Relaxed structures: CuZn(110) on TaN-ended Ta2N(11−21) (ε-Fe2N structure)

The metal film is strained to fit the substrate, and the learned potential PET-MAD placed it. DFT then relaxed the substrate's upper half and the film's two nearest planes, with the rest of the film rigid.

The strained film alone (32 Cu and 32 Zn atoms), relaxed in r2SCAN+rVV10:
64
Lattice="7.2167 0 0 -2.8489 14.1494 0 0 0 27.4438" pbc="T T F"
Zn 3.173 1.642 15.745
Zn 0.501 10.489 15.749
Cu 5.591 0.748 15.85
Zn 5.518 3.377 15.752
Zn 0.669 5.17 15.756
Zn 3.02 6.939 15.757
Cu 0.591 7.84 15.845
Zn 5.356 8.702 15.758
Cu 2.921 9.587 15.849
Zn 2.839 12.243 15.754
Cu 0.425 13.151 15.843
Zn -2.029 14.011 15.752
Cu 0.739 2.514 15.856
Cu 3.11 4.29 15.853
Cu 5.449 6.041 15.851
Cu -1.94 11.361 15.851
Cu 2.173 0.518 17.794
Zn -0.274 1.423 17.803
Cu 4.52 2.275 17.801
Zn 2.077 3.192 17.807
Cu -0.345 4.053 17.792
Zn 4.433 4.954 17.803
Cu 2.014 5.819 17.8
Zn -0.435 6.732 17.797
Cu 4.363 7.587 17.795
Zn 1.916 8.491 17.809
Cu -0.505 9.363 17.792
Zn 4.262 10.265 17.804
Cu 1.843 11.116 17.799
Zn -0.6 12.041 17.798
Cu 4.194 12.896 17.796
Zn 1.745 13.799 17.811
Cu 5.582 0.786 19.792
Zn 3.149 1.671 19.792
Cu 0.715 2.555 19.792
Zn 5.499 3.439 19.792
Cu 3.066 4.324 19.792
Zn 0.632 5.208 19.792
Cu 5.416 6.092 19.792
Zn 2.983 6.977 19.792
Cu 0.549 7.861 19.792
Zn 5.333 8.745 19.792
Cu 2.899 9.63 19.792
Zn 0.466 10.514 19.792
Cu -1.967 11.398 19.792
Zn 2.816 12.283 19.792
Cu 0.383 13.167 19.792
Zn -2.05 14.051 19.792
Cu 1.974 0.786 21.848
Zn 6.757 1.671 21.847
Cu 4.324 2.555 21.848
Zn 1.891 3.439 21.847
Cu -0.543 4.324 21.848
Zn 4.241 5.208 21.847
Cu 1.807 6.092 21.848
Zn -0.626 6.977 21.847
Cu 4.158 7.861 21.848
Zn 1.724 8.745 21.847
Cu -0.709 9.63 21.848
Zn 4.075 10.514 21.847
Cu 1.641 11.398 21.848
Zn -0.792 12.283 21.847
Cu 3.991 13.167 21.848
Zn 1.558 14.051 21.847

The substrate's slab alone (24 N and 48 Ta atoms), relaxed in r2SCAN+rVV10:
72
Lattice="7.2167 0 0 -2.8489 14.1494 0 0 0 27.4438" pbc="T T F"
N 6.233 2.823 5.509
N 2.696 5.732 5.5
N 4.808 9.898 5.509
N 1.272 12.807 5.5
N 2.428 1.993 6.25
N -0.888 6.657 6.272
Ta 1.23 6.898 6.319
N 1.003 9.068 6.25
N -2.313 13.731 6.272
Ta -0.195 13.973 6.319
Ta 4.594 2.221 6.433
Ta -0.627 4.531 6.443
Ta 3.169 9.295 6.433
Ta -2.051 11.605 6.443
Ta 0.334 1.699 6.528
Ta -1.09 8.774 6.528
Ta 2.252 4.109 6.603
Ta 4.216 6.408 6.634
Ta 0.828 11.184 6.603
Ta 2.791 13.482 6.634
N 4.171 0.513 7.636
N 2.747 7.588 7.636
Ta 4.566 4.19 8.512
Ta 3.141 11.264 8.512
Ta 2.63 1.798 8.577
Ta -0.744 6.535 8.568
Ta 1.205 8.873 8.577
Ta -2.169 13.609 8.568
N 2.437 3.913 8.749
N 1.012 10.988 8.749
Ta 5.608 1.317 8.951
Ta 0.323 3.675 8.95
Ta 2.253 6.033 8.95
Ta 4.183 8.392 8.951
Ta -1.102 10.75 8.95
Ta 0.828 13.107 8.95
N 2.186 0.202 9.929
N 6.064 4.921 9.909
N 0.762 7.277 9.929
N 4.639 11.996 9.909
Ta 0.672 1.397 10.906
Ta 2.636 3.751 10.883
Ta 4.545 6.093 10.89
Ta -0.752 8.472 10.906
Ta 1.211 10.826 10.883
Ta 3.121 13.168 10.89
N 5.786 1.165 11.14
N 4.362 8.239 11.14
Ta 5.628 3.311 11.245
Ta 4.204 10.386 11.245
Ta 3.678 0.937 11.301
Ta 0.318 5.659 11.281
Ta 2.253 8.011 11.301
Ta -1.107 12.733 11.281
N 2.136 2.181 12.268
N 0.711 9.256 12.268
Ta 6.002 1.037 13.228
Ta 0.628 3.438 13.153
Ta 2.575 5.771 13.171
Ta 4.577 8.111 13.228
Ta -0.796 10.513 13.153
Ta 1.151 12.846 13.171
Ta 1.605 0.533 13.449
Ta 3.693 3.016 13.411
Ta 5.526 5.312 13.439
Ta 0.181 7.608 13.449
Ta 2.268 10.091 13.411
Ta 4.101 12.387 13.439
N 5.766 3.152 13.602
N 0.449 5.518 13.586
N 4.342 10.226 13.602
N -0.975 12.593 13.586

The strained film alone (32 Cu and 32 Zn atoms), relaxed in r2SCAN+rVV10:
64
Lattice="7.2167 0 0 -2.8489 14.1494 0 0 0 27.4438" pbc="T T F"
Zn 4.025 1.731 15.836
Zn 6.375 3.5 15.836
Zn 1.509 5.268 15.836
Zn 3.859 7.037 15.836
Zn -1.008 8.805 15.836
Zn 1.342 10.574 15.836
Zn 3.693 12.343 15.836
Zn -1.174 14.112 15.836
Cu 6.458 0.847 15.946
Cu 1.592 2.615 15.946
Cu 3.942 4.384 15.946
Cu -0.925 6.153 15.946
Cu 1.425 7.921 15.946
Cu 3.776 9.69 15.946
Cu -1.091 11.459 15.946
Cu 1.259 13.227 15.946
Cu 2.847 0.852 17.883
Zn 0.414 1.735 17.904
Cu 5.197 2.62 17.883
Zn 2.764 3.504 17.904
Cu 0.331 4.389 17.883
Zn 5.114 5.273 17.904
Cu 2.681 6.158 17.884
Zn 0.248 7.041 17.904
Cu 5.031 7.927 17.883
Zn 2.598 8.81 17.904
Cu 0.165 9.695 17.883
Zn 4.948 10.579 17.904
Cu 2.515 11.464 17.883
Zn 0.081 12.348 17.904
Cu -2.352 13.232 17.884
Zn 2.432 14.116 17.904
Cu 6.458 0.85 19.893
Zn 4.025 1.734 19.893
Cu 1.592 2.619 19.893
Zn 6.375 3.503 19.893
Cu 3.942 4.387 19.893
Zn 1.509 5.272 19.893
Cu -0.925 6.156 19.893
Zn 3.859 7.04 19.893
Cu 1.425 7.925 19.893
Zn -1.008 8.809 19.893
Cu 3.776 9.693 19.893
Zn 1.342 10.578 19.893
Cu -1.091 11.462 19.893
Zn 3.693 12.346 19.893
Cu 1.259 13.231 19.893
Zn -1.174 14.115 19.893
Cu 2.85 0.85 21.948
Zn 0.417 1.734 21.948
Cu 5.2 2.619 21.948
Zn 2.767 3.503 21.948
Cu 0.334 4.387 21.948
Zn 5.117 5.272 21.948
Cu 2.684 6.156 21.948
Zn 0.25 7.04 21.948
Cu 5.034 7.925 21.948
Zn 2.601 8.809 21.948
Cu 0.167 9.693 21.948
Zn 4.951 10.578 21.948
Cu 2.517 11.462 21.948
Zn 0.084 12.346 21.948
Cu -2.349 13.231 21.948
Zn 2.434 14.115 21.948
